Relaxed surfaces of FeCo2B (Pnma)

Miller indices refer to the conventional cell with roughly a = 5.2 Å, b = 6.6 Å, c = 4.4 Å. A slab's termination, or an adsorbate's site, needn't be the most stable one. Unless it was free, the lattice is the bulk crystal's, which may come from another functional.

A (101) slab (12 B, 24 Co and 12 Fe atoms, net moment 60.6 μB), relaxed in RPBE:
48
Lattice="6.6311 0 0 0 6.9254 0 0 0 23.6477" pbc="T T F"
Fe 4.973 6.722 7.16
Fe 1.658 3.176 7.416
Co 3.691 4.628 7.365
Co 6.256 4.628 7.365
B 1.658 1.154 7.83
B 1.658 5.06 8.148
Co 3.647 2.004 8.261
Co 6.299 2.004 8.261
B 4.973 3.593 8.464
Co 0.407 6.618 8.492
Co 2.908 6.618 8.492
B 4.973 0.663 9.068
Co 0.386 4.031 9.555
Co 2.929 4.031 9.555
Fe 4.973 5.468 9.604
Fe 1.658 1.862 9.798
Fe 4.973 2.729 10.414
Fe 1.658 6.033 10.647
Co 3.676 0.54 10.681
Co 6.27 0.54 10.681
B 1.658 3.984 11.206
B 1.658 0.943 11.717
Co 3.673 4.89 11.731
Co 6.273 4.89 11.731
Co 0.358 2.553 11.917
Co 2.958 2.553 11.917
B 4.973 6.5 11.931
B 4.973 3.459 12.442
Fe 4.973 1.409 13
Co 0.361 6.903 12.967
Co 2.955 6.903 12.967
Fe 1.658 4.713 13.234
Fe 4.973 5.581 13.849
Fe 1.658 1.975 14.043
Co 3.702 3.412 14.093
Co 6.245 3.412 14.093
B 1.658 6.78 14.58
Co 3.723 0.825 15.155
Co 6.224 0.825 15.155
B 1.658 3.85 15.183
Co 0.332 5.438 15.387
Co 2.984 5.438 15.387
B 4.973 2.382 15.499
B 4.973 6.288 15.817
Fe 4.973 4.267 16.232
Co 0.375 2.815 16.283
Co 2.94 2.815 16.283
Fe 1.658 0.721 16.488

A (101) slab with S added as an adsorbate (12 B, 24 Co, 12 Fe and 1 S atoms, net moment 60.4 μB), relaxed in RPBE with the first 24 atoms held:
49
Lattice="6.6311 0 0 0 6.9254 0 0 0 23.6477" pbc="T T F"
Fe 4.973 6.722 5.91
Co 3.691 4.628 6.115
Co 6.256 4.628 6.115
Fe 1.658 3.176 6.166
B 1.658 1.154 6.58
B 1.658 5.06 6.898
Co 3.647 2.004 7.011
Co 6.299 2.004 7.011
B 4.973 3.593 7.214
Co 0.407 6.618 7.242
Co 2.908 6.618 7.242
B 4.973 0.663 7.818
Co 0.386 4.031 8.305
Co 2.929 4.031 8.305
Fe 4.973 5.468 8.354
Fe 1.658 1.862 8.548
Fe 4.973 2.729 9.164
Co 3.676 0.54 9.431
Co 6.27 0.54 9.431
Fe 1.658 6.033 9.397
B 1.658 3.984 9.956
B 1.658 0.943 10.467
Co 3.673 4.89 10.481
Co 6.273 4.89 10.481
Co 0.354 2.552 10.664
Co 2.962 2.552 10.664
B 4.973 6.502 10.684
B 4.973 3.468 11.21
Co 0.361 6.901 11.714
Co 2.955 6.901 11.714
Fe 4.973 1.415 11.763
Fe 1.658 4.711 11.981
Fe 4.973 5.576 12.596
Fe 1.658 1.964 12.777
Co 3.688 3.396 12.854
Co 6.258 3.396 12.854
B 1.658 6.779 13.327
Co 3.713 0.84 13.899
Co 6.233 0.84 13.898
B 1.658 3.803 13.916
Co 0.33 5.434 14.128
Co 2.986 5.434 14.127
B 4.973 2.398 14.234
B 4.973 6.302 14.553
Fe 4.973 4.283 14.993
Co 0.369 2.842 15.12
Co 2.946 2.842 15.12
Fe 1.658 0.577 15.274
S 1.658 2.227 16.81
